Relaxed crystal structures

Rb2TiTe2Se (P-1), relaxed in r2SCAN+rVV10:
{"group": "P-1", "cell": {"a": 7.382, "b": 7.93, "c": 9.188, "alpha": 74.35, "beta": 71.15, "gamma": 68.9}, "sites": [["Rb", "2i", 0.087, 0.181, 0.1527], ["Rb", "2i", 0.3611, 0.5415, 0.3179], ["Ti", "2i", 0.3749, 0.0505, 0.6735], ["Te", "2i", 0.1483, 0.369, 0.7295], ["Te", "2i", 0.3858, 0.8139, 0.9232], ["Se", "2i", 0.292, 0.936, 0.4874]]}

Rb2TiTe2Se (Cmc21), relaxed in r2SCAN+rVV10:
{"group": "Cmc2_1", "cell": {"a": 13.432, "b": 9.031, "c": 7.402}, "sites": [["Rb", "8b", 0.3517, 0.1529, 0.24], ["Ti", "4a", 0, 0.0927, 0.2781], ["Te", "8b", 0.1383, 0.0173, 0.014], ["Se", "4a", 0, 0.3484, 0.3182]]}

Rb2TiTe2Se (C2/c), relaxed in r2SCAN+rVV10:
{"group": "C2/c", "cell": {"a": 13.219, "b": 8.94, "c": 7.54, "beta": 97.81}, "sites": [["Rb", "8f", 0.1483, 0.1536, 0.1749], ["Ti", "4e", 0, 0.5905, 0.25], ["Te", "8f", 0.1381, 0.459, 0.4998], ["Se", "4e", 0, 0.8507, 0.25]]}

La4Sb2Te (I-42d), relaxed in r2SCAN+rVV10:
{"group": "I-42d", "cell": {"a": 9.628, "c": 9.681}, "sites": [["La", "16e", 0.073, 0.1793, 0.3057], ["Sb", "8d", 0.3754, 0.25, 0.125], ["Te", "4a", 0, 0, 0]]}
